Relaxed structures from a DFT study of an O vacancy near the interface of amorphous HfO2 on amorphous InGa3Zn2O8

They can include metastable forms and reference structures, such as a clean host or a free molecule. Learned potentials proposed many of the starting structures, and made any amorphous part.

A reaction's end (Ga30HHf40In10O159Zn20, charge +1), relaxed in HSE06:
260
Lattice="11 0 0 0 11 0 0 0 25.96" pbc="T T T"
O 6.321 8.388 0.011
Ga 0.886 4.849 0.188
O 0.635 1.321 0.365
Ga 1.828 9.333 0.564
O 4.31 10.982 0.645
O 4.53 5.746 0.718
O 0.619 7.974 0.775
O 10.286 5.826 0.936
O 3.478 8.463 0.903
Zn 4.763 1.887 0.996
In 9.74 2.437 1.098
O 7.709 9.959 1.335
Zn 7.286 0.853 1.734
O 1.847 5.491 1.677
O 7.199 5.866 1.71
Zn 7.096 7.965 1.8
In 9.776 9.829 1.857
O 1.009 10.343 1.922
Ga 1.393 1.285 2.125
O 6.223 2.615 2.14
Zn 5.727 4.578 2.1
Ga 4.515 9.78 2.09
O 3.145 2.018 2.168
Ga 0.522 6.757 2.267
O 9.068 7.785 2.334
O 0.579 3.015 2.381
In 3.471 6.77 2.449
O 9.334 0.873 2.478
O 8.886 3.721 2.533
Ga 8.906 5.601 2.544
Zn 2.634 3.834 2.693
O 5.228 8.083 2.848
O 5.769 0.056 3.001
O 1.713 7.856 3.141
O 4.236 4.915 3.355
O 3.325 10.174 3.436
O 10.603 5.772 3.54
Zn 7.561 2.869 3.632
Zn 4.034 1.007 3.7
Ga 1.498 9.666 3.715
Ga 0.176 4.053 3.886
O 10.289 9.656 3.984
O 1.168 0.759 4.054
O 8.197 6.055 4.297
In 10.087 0.802 4.511
O 1.909 4.262 4.55
In 9.047 7.966 4.486
Ga 6.739 10.662 4.494
Ga 5.447 7.891 4.696
O 7.098 8.895 4.66
O 3.481 6.91 4.847
O 8.026 0.969 4.955
O 10.225 2.97 5.025
O 6.594 3.584 5.079
Ga 3.465 5.065 5.139
O 3.695 1.945 5.28
Ga 7.216 5.201 5.554
O 1.617 9.342 5.566
O 5.91 6.462 5.703
O 5.894 0.23 6.019
In 1.9 1.261 6.011
Ga 2.753 8.044 6.075
Zn 5.071 2.908 6.168
O 4.56 8.715 6.305
O 9.73 7.914 6.434
O 10.801 0.344 6.545
Zn 0.015 9.336 6.666
Ga 7.495 1.103 6.789
Ga 10.416 3.398 6.798
O 4.088 4.553 6.8
Ga 4.713 10.385 7.115
O 1.032 2.658 7.287
O 10.512 5.148 7.28
O 7.931 5.188 7.278
O 3.015 0.053 7.403
Zn 5.665 7.269 7.389
O 6.341 2.329 7.566
O 9.092 2.311 7.604
Ga 9.117 6.62 7.589
O 2.007 7.452 7.635
O 8.329 10.764 7.84
Ga 9.967 0.613 8.248
O 7.409 7.648 8.223
Zn 0.892 5.926 8.251
O 5.78 10.356 8.607
In 7.683 3.614 8.704
Ga 4.173 4.713 8.73
O 0.349 9.91 8.657
O 4.535 6.695 8.844
Ga 7.475 9.399 8.873
Ga 2.159 10.439 8.926
Zn 1.678 2.728 9.018
Zn 5.533 1.515 9.13
O 3.707 2.923 9.06
O 10.162 6.946 9.181
Ga 2.835 7.439 9.347
O 5.975 4.64 9.536
O 2.343 5.529 9.544
O 3.432 9.231 9.492
O 1.893 0.863 10.017
Ga 10.715 8.786 10.043
O 9.928 1.015 10.091
O 7.19 2.046 10.117
In 6.31 6.636 10.146
O 8.924 9.333 10.197
O 8.803 4.189 10.492
O 1.357 7.918 10.498
O 6.418 8.81 10.472
Ga 4.884 9.908 10.531
Ga 9.49 5.912 10.606
O 4.81 0.725 10.677
O 0.988 3.316 10.695
Ga 8.318 0.885 11.004
In 3.385 2.125 11.036
O 8.098 6.864 11.21
Zn 0.493 0.533 11.327
Ga 1.786 4.911 11.388
Zn 7.194 3.418 11.637
O 3.482 4.129 11.59
O 10.92 5.527 11.648
Ga 7.885 8.766 11.741
O 5.118 6.66 11.838
O 0.158 9.692 11.826
In 10.283 3.151 12.006
O 7.622 10.66 12.2
O 4.483 9.45 12.264
Ga 1.305 8.181 12.368
O 8.393 2.054 12.504
Ga 4.715 5.061 12.495
O 2.122 6.463 12.731
O 2.974 1.31 12.85
O 0.182 1.491 12.969
O 6.002 3.881 13.014
Zn 5.561 8.1 13.104
O 1.268 4.033 13.28
Zn 3.47 10.52 13.348
O 10.734 7.718 13.371
O 7.478 8.19 13.453
Hf 0.012 5.738 13.719
Zn 10.351 9.598 13.742
O 9.687 4.203 13.767
O 2.302 8.781 13.942
Hf 7.509 0.778 14.032
Hf 1.753 2.298 14.035
O 4.18 5.309 14.293
Hf 3.014 6.915 14.591
Zn 8.405 6.857 14.565
O 8.976 10.638 14.642
O 5.805 1.879 14.856
O 4.791 7.889 14.889
Hf 5.298 3.82 15.105
O 3.159 0.176 15.207
O 6.245 10.465 15.248
O 8.619 2.066 15.285
O 1.303 5.948 15.264
O 0.389 10.28 15.312
O 3.181 3.043 15.469
O 7.064 4.854 15.512
Hf 8.914 4.051 15.665
O 0.746 1.918 15.78
H 10.052 7.353 15.937
Hf 10.066 0.712 16.027
Hf 2.099 9.697 16.017
Hf 4.879 0.642 16.228
Hf 6.009 8.676 16.298
O 7.71 7.587 16.391
O 2.525 7.667 16.576
O 10.925 4.224 16.827
O 10.408 7.667 16.799
Hf 1.931 2.962 17.136
O 5.359 3.939 17.124
O 4.417 9.711 17.12
Hf 0.83 6.195 17.22
O 9.726 10.331 17.534
O 8.443 4.349 17.622
O 5.306 7.156 17.596
O 6.044 1.13 17.758
O 3.534 1.796 17.83
O 9.672 1.853 17.766
Hf 6.769 5.593 17.756
O 1.984 10.195 17.886
O 2.174 4.813 18.029
Hf 8.779 8.463 17.955
O 7.029 9.538 18.085
Hf 3.595 8.007 18.43
O 1.088 1.796 18.612
Hf 10.078 3.652 18.791
Hf 5.281 2.823 18.854
O 10.754 5.697 18.93
O 8.064 6.765 18.874
O 1.597 7.469 18.966
Hf 10.171 0.457 19.166
Hf 2.683 0.504 19.32
O 6.042 4.753 19.43
Hf 6.55 0.046 19.451
O 10.048 8.331 19.572
O 3.755 6.407 19.703
O 6.974 2.12 19.859
O 3.575 9.42 19.921
O 4.67 0.952 20.018
Hf 1.752 5.585 20.025
O 8.486 10.763 20.132
O 8.854 4.43 20.173
O 0.799 10.718 20.163
O 0.736 3.87 20.32
O 9.887 2.056 20.407
O 4.156 3.43 20.442
Hf 9.412 6.386 20.458
Hf 0.785 8.727 20.565
O 2.361 1.579 21.131
O 6.249 9.823 21.09
Hf 4.742 5.305 21.183
Hf 7.651 3.286 21.349
O 0.387 6.729 21.308
O 8.14 7.673 21.405
Hf 0.548 2.27 21.529
O 2.655 5.559 21.807
Hf 4.411 9.041 21.84
Hf 8.192 9.608 21.893
Hf 4.202 2.005 22.03
O 6.625 4.902 21.982
O 5.327 7.184 21.987
O 2.309 8.419 22.004
O 10.348 9.443 21.981
O 9.081 5.567 22.41
O 6.224 2.14 22.513
O 4.199 10.947 22.51
O 4.259 3.969 22.909
O 8.701 2.779 22.986
Hf 7.25 6.656 22.96
O 0.45 3.449 23.129
Hf 1.675 6.782 23.103
O 0.468 0.919 23.233
O 7.286 8.68 23.547
O 8.759 10.732 23.541
Hf 10.751 10.148 23.817
Hf 9.651 4.373 23.917
O 3.177 1.697 24.022
O 0.379 8.196 23.979
O 4.284 8.902 23.992
Hf 7.092 2.183 24.424
O 3.135 6.371 24.413
O 0.337 5.778 24.491
O 5.824 5.966 24.47
Hf 3.936 10.84 24.549
O 6.086 0.28 24.659
Hf 1.277 2.192 24.665
O 8.556 6.468 24.682
Hf 4.159 4.489 24.796
O 1.92 10.264 24.954
O 8.036 3.888 25.101
Hf 7.535 9.969 25.183
O 5.416 2.994 25.403
Hf 10.225 7.339 25.406
Hf 4.668 7.463 25.372
O 10.693 3.492 25.544
O 2.344 3.828 25.457
O 9.655 9.387 25.553
Zn 7.235 5.471 25.817
O 8.201 1.246 25.889
